Relaxed structures from a DFT study of an O vacancy near the interface of Al2O3 on Ge(001)

They can include metastable forms and reference structures, such as a clean host or a free molecule. Learned potentials proposed many of the starting structures, and made any amorphous part.

A periodic cell (Al104Ge192H8O179), relaxed in HSE06:
483
Lattice="11.3521 11.3521 0 -11.3521 11.3521 0 0.9681 0.4424 29.8057" pbc="T T T"
O -2.814 8.743 0.082
O 8.528 8.757 0.075
Ge -6.348 10.558 0.437
Ge 5.021 10.565 0.433
Ge -9.289 13.311 0.517
Ge 2.061 13.302 0.522
Ge -6.958 15.595 0.471
Ge 4.388 15.58 0.489
Ge -0.757 4.884 0.735
Ge -3.896 12.779 0.669
Ge 7.486 12.778 0.686
Ge -0.756 16.232 0.74
Ge 1.078 6.557 0.8
Ge -3.878 7.455 0.831
Ge 7.47 7.456 0.808
Ge 1.075 17.905 0.816
Ge -1.467 9.712 0.862
Ge -1.476 21.068 0.863
Ge 0.303 3.044 1.922
Ge 3.077 5.755 1.95
Ge -8.014 11.656 1.901
Ge 3.345 11.652 1.897
Ge -5.382 14.298 1.915
Ge 5.98 14.292 1.918
Ge 0.308 14.395 1.926
Ge -5.513 8.806 1.988
Ge 5.84 8.801 1.981
Ge 3.077 17.103 1.957
Ge -2.502 5.855 2.104
Ge 0.25 8.485 2.072
Ge -2.508 17.21 2.094
Ge 0.245 19.84 2.071
Ge -2.573 11.432 2.166
Ge 8.78 11.424 2.191
Ge -9.602 10.128 3.228
Ge 1.755 10.128 3.225
Ge -6.886 7.266 3.331
Ge 4.466 7.267 3.329
Ge -1.064 1.562 3.386
Ge -4.019 4.417 3.367
Ge -1.067 12.914 3.377
Ge -4.02 15.77 3.363
Ge 1.758 4.326 3.461
Ge -4.013 10.029 3.533
Ge 7.335 10.015 3.541
Ge -6.726 12.959 3.491
Ge 4.63 12.954 3.49
Ge 1.76 15.675 3.466
Ge -1.166 7.244 3.617
Ge -1.172 18.595 3.614
Ge -2.554 2.986 4.778
Ge -5.42 5.865 4.781
Ge 5.931 5.864 4.78
Ge -8.271 8.69 4.768
Ge 3.082 8.693 4.768
Ge -10.992 11.495 4.786
Ge 0.358 11.497 4.777
Ge -2.552 14.336 4.773
Ge 0.312 5.763 4.872
Ge -5.372 11.503 4.909
Ge 5.977 11.497 4.91
Ge -8.195 14.314 4.903
Ge 3.162 14.311 4.902
Ge 0.31 17.113 4.868
Ge -2.584 8.668 4.967
Ge -2.587 20.012 4.972
Ge 1.694 7.258 6.24
Ge -6.835 10.067 6.237
Ge -1.103 10.122 6.25
Ge 4.514 10.068 6.241
Ge -1.139 15.719 6.247
Ge 1.694 18.604 6.238
Ge -1.143 4.374 6.25
Ge -4.014 7.219 6.297
Ge -9.62 12.887 6.285
Ge -3.933 12.932 6.271
Ge 1.731 12.887 6.279
Ge 7.415 12.929 6.269
Ge -6.797 15.792 6.253
Ge 4.557 15.791 6.253
Ge -4.013 18.565 6.301
Ge -1.105 21.467 6.252
Ge 0.274 2.968 7.672
Ge -2.557 5.798 7.672
Ge 3.126 5.845 7.67
Ge -5.426 8.666 7.683
Ge 0.271 8.668 7.67
Ge 5.928 8.667 7.681
Ge -8.214 11.466 7.694
Ge -2.519 11.517 7.699
Ge 3.134 11.472 7.695
Ge 8.833 11.518 7.693
Ge 0.281 14.318 7.674
Ge -5.379 14.356 7.667
Ge 5.971 14.356 7.67
Ge -2.552 17.137 7.669
Ge 3.128 17.194 7.67
Ge 0.27 20.007 7.67
Ge -1.122 1.576 9.123
Ge -3.957 4.391 9.098
Ge 1.693 4.412 9.081
Ge -1.16 7.246 9.092
Ge 4.525 7.258 9.1
Ge -3.98 10.083 9.091
Ge 1.696 10.073 9.086
Ge 7.377 10.085 9.085
Ge -6.791 12.912 9.088
Ge -1.115 12.928 9.125
Ge 4.553 12.916 9.095
Ge -3.955 15.742 9.098
Ge 1.704 15.758 9.09
Ge -1.15 18.57 9.093
Ge 4.521 18.607 9.103
Ge 1.694 21.415 9.079
Ge 3.095 2.949 10.494
Ge 0.279 5.844 10.514
Ge 5.98 5.842 10.469
Ge 8.773 8.637 10.508
Ge -2.588 8.651 10.534
Ge 3.092 8.661 10.507
Ge -5.367 11.517 10.543
Ge 0.318 11.507 10.512
Ge 5.996 11.531 10.534
Ge 11.667 11.501 10.495
Ge -2.565 14.319 10.532
Ge 3.097 14.305 10.524
Ge 8.794 14.333 10.534
Ge 0.291 17.173 10.537
Ge 5.976 17.189 10.472
Ge 3.078 20.003 10.509
Ge 4.556 4.402 11.811
Ge 10.226 10.084 11.846
Ge 4.565 15.757 11.844
Ge -1.125 4.4 11.921
Ge -6.874 10.098 11.882
Ge -1.143 10.123 11.875
Ge 4.513 10.097 11.876
Ge -1.12 15.708 11.93
Ge 1.697 1.535 11.981
Ge -4.017 7.217 11.97
Ge 7.341 7.234 11.962
Ge 1.673 7.288 11.956
Ge -3.931 12.909 12.008
Ge 1.692 12.889 12.017
Ge 7.417 12.926 12.006
Ge 1.674 18.629 11.983
Ge 3.157 5.795 13.224
Ge -5.522 8.668 13.3
Ge 5.876 8.703 13.327
Ge 0.243 8.776 13.346
Ge 8.925 11.476 13.344
Ge -5.427 14.395 13.299
Ge 5.948 14.417 13.343
Ge -2.534 17.135 13.322
Ge 3.16 17.14 13.267
Ge 0.226 2.942 13.375
Ge -2.563 5.767 13.356
Ge -8.259 11.422 13.42
Ge 3.154 11.444 13.414
Ge -2.433 11.498 13.419
Ge 0.163 14.229 13.446
Ge 0.261 20.137 13.37
Ge 1.803 4.346 14.63
Ge -4.036 10.082 14.604
Ge 1.726 15.7 14.623
Ge 4.452 7.22 14.72
Ge -1.19 7.317 14.681
Ge 7.336 10.155 14.652
Ge -6.721 12.853 14.704
Ge -1.199 18.681 14.687
Ge 4.658 12.876 14.755
Ge -3.888 15.653 14.767
Ge 4.45 18.571 14.776
Ge 1.629 10.149 14.897
Ge 10.362 12.788 14.919
Ge 7.481 15.626 14.87
Ge 1.514 21.596 14.969
Ge -1.25 12.96 15.137
Ge 0.408 5.912 15.824
Ge 6.225 6.035 15.93
Ge 0.369 17.275 15.871
Ge -5.091 6.055 15.995
Ge -2.826 8.572 16.043
Ge -4.935 11.843 15.973
Ge 6.539 12.005 16.005
Ge 2.984 14.126 16.043
Ge 2.766 8.367 16.14
Ge 8.52 8.585 16.056
Ge 8.411 13.69 16.148
Ge -8.232 14.183 16.088
Ge 2.719 19.762 16.17
Ge -3.429 13.801 16.394
O 7.364 7.269 16.639
Ge 0.54 11.749 16.562
O -3.899 7.229 16.699
Ge 0.495 0.48 16.81
O 1.495 7.081 16.817
O 1.425 18.433 16.91
H -0.296 5.221 17.008
H -0.344 16.55 17.035
O 1.783 2.014 17.064
O 1.718 13.219 17.08
H -5.467 11.47 17.343
O 3.581 9.168 17.426
O -2.28 9.495 17.387
H 6.114 11.662 17.427
O -4.948 14.474 17.379
O -7.858 9.111 17.535
O 9.11 9.361 17.486
O 6.214 14.615 17.501
O 3.629 3.572 17.623
O 3.403 14.952 17.572
O 5.711 5.821 17.655
O 5.665 17.26 17.694
O 8.767 13.777 17.915
O 0.343 10.964 18.081
O -2.641 13.643 18.073
O -4.922 9.146 18.199
O 6.436 9.155 18.209
Al 5.008 15.617 18.191
Al -6.103 15.555 18.384
Al 1.87 3.184 18.549
Al 6.439 7.324 18.453
Al 1.001 6.743 18.584
Al -4.775 7.354 18.551
Al 1.811 14.453 18.584
Al 0.992 17.995 18.643
Al -6.61 9.147 18.707
Al 4.733 9.22 18.684
O 1.734 5.098 18.783
Al 7.043 13.799 18.865
O 1.692 16.372 18.89
O 0.099 3.054 18.975
Al -2.99 9.345 19.001
Al 8.232 9.291 19.012
Al -4.302 13.736 18.986
O 0.057 14.356 19.026
O 1.285 8.307 19.193
O -5.564 12.591 19.213
O 5.825 12.601 19.198
O -0.588 6.189 19.325
O -3.224 7.563 19.393
Al 0.352 9.751 19.384
O -0.646 17.443 19.381
O -3.403 18.801 19.35
O 4.965 7.685 19.525
Al 9.902 13.555 19.497
O 1.402 19.369 19.54
O -6.299 7.662 19.6
Al -1.502 13.526 19.561
O -4.744 15.288 19.712
O 4.382 4.777 19.825
O -1.28 9.128 19.831
O 4.482 15.983 19.795
O 4.444 10.419 19.928
Al -0.18 4.551 20.032
O -6.91 10.361 19.959
O -1.348 20.21 20.011
O -3.644 10.622 20.051
O 7.702 10.567 20.088
O 8.233 13.08 20.113
O 6.934 15.118 20.09
Al -0.109 15.842 20.114
Al -1.866 18.518 20.127
O 2.524 3.001 20.207
Al -5.328 11.254 20.208
Al 6.041 11.29 20.224
O 2.495 14.327 20.242
Al 2.718 4.91 20.321
Al -1.559 7.405 20.329
O -3.252 13.217 20.365
Al 2.809 16.188 20.367
Al 0.343 20.253 20.547
O -1.613 3.706 20.613
O -1.103 12.01 20.573
O 10.354 12.007 20.551
O 1.362 10.673 20.701
O -1.566 15.035 20.73
O 1.326 21.774 20.946
O 2.962 6.537 21.108
Al 3.101 10.462 21.102
Al -5.712 15.771 21.121
Al 4.517 7.462 21.236
Al -8.226 10.399 21.158
Al 5.689 15.723 21.174
O 3.137 17.76 21.192
O 1.061 4.935 21.254
Al 8.612 11.675 21.276
Al 8.189 14.526 21.331
O 1.077 16.336 21.339
Al 4.63 18.817 21.314
Al -2.832 11.626 21.37
O 5.703 6.136 21.649
Al -2.941 14.426 21.639
O -0.175 7.346 21.723
Al 0.262 11.76 21.659
Al 11.651 11.758 21.684
O 5.728 17.43 21.657
O -2.552 6.947 21.822
O -2.44 18.205 21.791
Al 2.759 2.38 21.858
Al 1.393 6.564 21.93
Al 2.718 13.708 21.904
O 0.164 19.007 21.91
O -7.82 8.903 22.045
O 3.557 8.968 21.995
O -5.074 11.486 21.982
O 6.228 11.49 21.993
O -7.886 11.971 22.004
O 3.437 11.982 22.042
Al 1.604 17.898 22.024
O -5.1 8.435 22.14
O 6.361 8.502 22.079
O -6.757 14.634 22.053
O 4.524 14.678 22.074
O 1.02 1.856 22.313
Al -4.236 6.897 22.31
Al 7.138 6.954 22.258
O 0.959 13.221 22.321
O -4.072 15.567 22.316
O 8.645 13.095 22.428
O 7.288 15.588 22.445
O -2.552 12.975 22.593
O -2.857 10.289 22.682
O 8.536 10.378 22.658
Al -1.19 18.517 23.026
Al -1.299 7.07 23.064
Al -4.587 9.81 23.124
Al 6.795 9.884 23.072
Al -6.424 11.928 23.053
Al 4.899 11.922 23.08
O -0.074 10.854 23.159
O 11.26 10.9 23.194
O 2.602 3.233 23.484
O 2.56 14.567 23.523
O 1.709 6.652 23.59
O 1.915 17.901 23.683
Al -7.482 9.035 23.799
Al 3.877 9.043 23.759
Al -7.027 14.791 23.802
Al 4.285 14.811 23.826
O 5.129 10.347 23.874
O -6.235 10.351 23.852
O -3.917 17.787 23.924
Al 0.916 2.671 24.038
O -3.944 6.426 23.995
Al -1.588 10.213 23.966
Al 9.742 10.279 23.993
Al 8.823 13.211 24.135
Al 0.883 14.01 24.054
Al -4.213 15.934 24.078
O -0.969 5.757 24.244
O -1.336 8.426 24.181
Al 7.119 15.913 24.155
O -0.886 17.166 24.17
O -1.358 19.828 24.166
O -6.506 13.155 24.303
Al -2.481 13.162 24.306
O 4.823 13.173 24.306
O -1.063 2.862 24.369
O 4.453 7.566 24.365
O -1.049 14.226 24.391
O 4.483 18.947 24.435
O -3.973 14.109 24.533
O -6.022 16.112 24.509
O -8.762 10 24.648
O 2.601 9.998 24.627
Al 1.051 10.881 24.564
O 7.364 14.081 24.624
O 5.296 16.111 24.555
Al 1.051 22.259 24.587
Al 0.769 5.892 24.735
O 7.168 9.126 24.814
Al 0.826 17.251 24.756
O -4.213 9.1 24.853
O -2.31 11.53 24.985
O 9.013 11.629 24.954
O 1.333 1.227 25.059
O 1.305 12.556 25.054
O 0.875 4.201 25.172
O 0.826 15.562 25.201
Al 7.657 7.472 25.344
Al -1.424 4.344 25.368
Al 4.913 6.32 25.43
Al -3.708 7.453 25.399
Al -1.355 15.737 25.36
Al 4.913 17.671 25.468
O -0.127 10.038 25.588
O -3.142 16.046 25.622
O -0.145 21.412 25.59
O -3.189 4.679 25.704
Al -0.63 8.235 25.945
Al -0.633 19.604 25.943
Al 5.173 12.821 26.049
O 0.675 6.967 26.138
Al -6.158 12.804 26.051
O 0.675 18.335 26.142
Al 6.429 9.981 26.24
O -4.76 11.706 26.169
O 6.575 11.734 26.164
Al -4.928 9.954 26.285
Al -4.016 14.58 26.284
O 6.36 6.865 26.444
O -2.3 7.627 26.422
Al -8.102 10.14 26.378
Al 3.257 10.139 26.354
O 3.718 11.927 26.45
Al 7.302 14.561 26.365
O -2.302 18.989 26.395
O -5.004 6.869 26.5
O -7.62 11.926 26.461
O 2.774 3.09 26.671
O 3.778 5.866 26.714
Al -2.944 11.641 26.712
Al 8.395 11.704 26.701
O 2.741 14.438 26.668
O 3.773 17.216 26.743
Al -9.218 12.788 26.769
Al 2.114 12.775 26.753
O -2.803 13.466 26.82
O -5.645 14.305 26.8
O 5.637 14.326 26.829
O 4.891 9.596 26.93
Al 0.909 3.816 26.951
O -0.9 4.012 27.025
O 2.772 8.498 26.952
O -6.472 9.599 26.968
O 8.468 13.489 27.035
Al 0.906 15.168 26.978
O -0.906 15.386 27.043
O 2.766 19.85 26.972
O -9.655 10.961 27.221
O 1.697 10.956 27.218
Al 2.149 6.831 27.26
O -3.434 9.943 27.33
O 7.926 9.974 27.292
Al 2.155 18.178 27.281
Al -0.084 10.553 27.434
Al -0.089 21.917 27.435
O 0.597 2.154 27.503
O 9.994 11.741 27.538
O 0.574 13.494 27.488
Al 3.441 4.356 27.622
O -1.372 11.717 27.58
Al 3.46 15.682 27.618
O -0.635 8.889 27.659
Al -1.219 13.606 27.744
O -0.645 20.252 27.654
O 1.764 5.086 27.85
Al 10.142 13.61 27.779
Al 8.974 8.675 27.924
O 1.771 16.431 27.866
Al -2.364 8.651 27.95
Al -4.958 6.821 28.301
Al 6.402 6.821 28.256
Al 3.89 8.609 28.416
Al 3.881 19.96 28.443
O -3.351 7.46 28.916
H -5.816 10.51 28.889
H 5.561 10.521 28.879
O -5.11 16.548 28.875
O 6.239 16.544 28.901
O -3.351 18.825 28.886
O 2.552 7.32 28.963
O 5.255 7.785 29.042
Al -9.222 11.035 28.992
Al 2.14 11.03 28.982
O -8.744 12.705 28.995
O 2.592 12.706 28.998
O 2.547 18.672 28.981
O -6.105 7.79 29.082
H -0.372 5.046 29.168
H -0.37 16.389 29.174
O 0.427 10.774 29.295
O 0.413 22.142 29.295
O 3.954 3.772 29.365
O 3.31 9.918 29.433
O -1.804 13.945 29.383
O 3.954 15.111 29.373
O -8.064 9.917 29.455
O 9.655 13.92 29.463
O -4.073 12.104 29.692
O 7.307 12.104 29.709
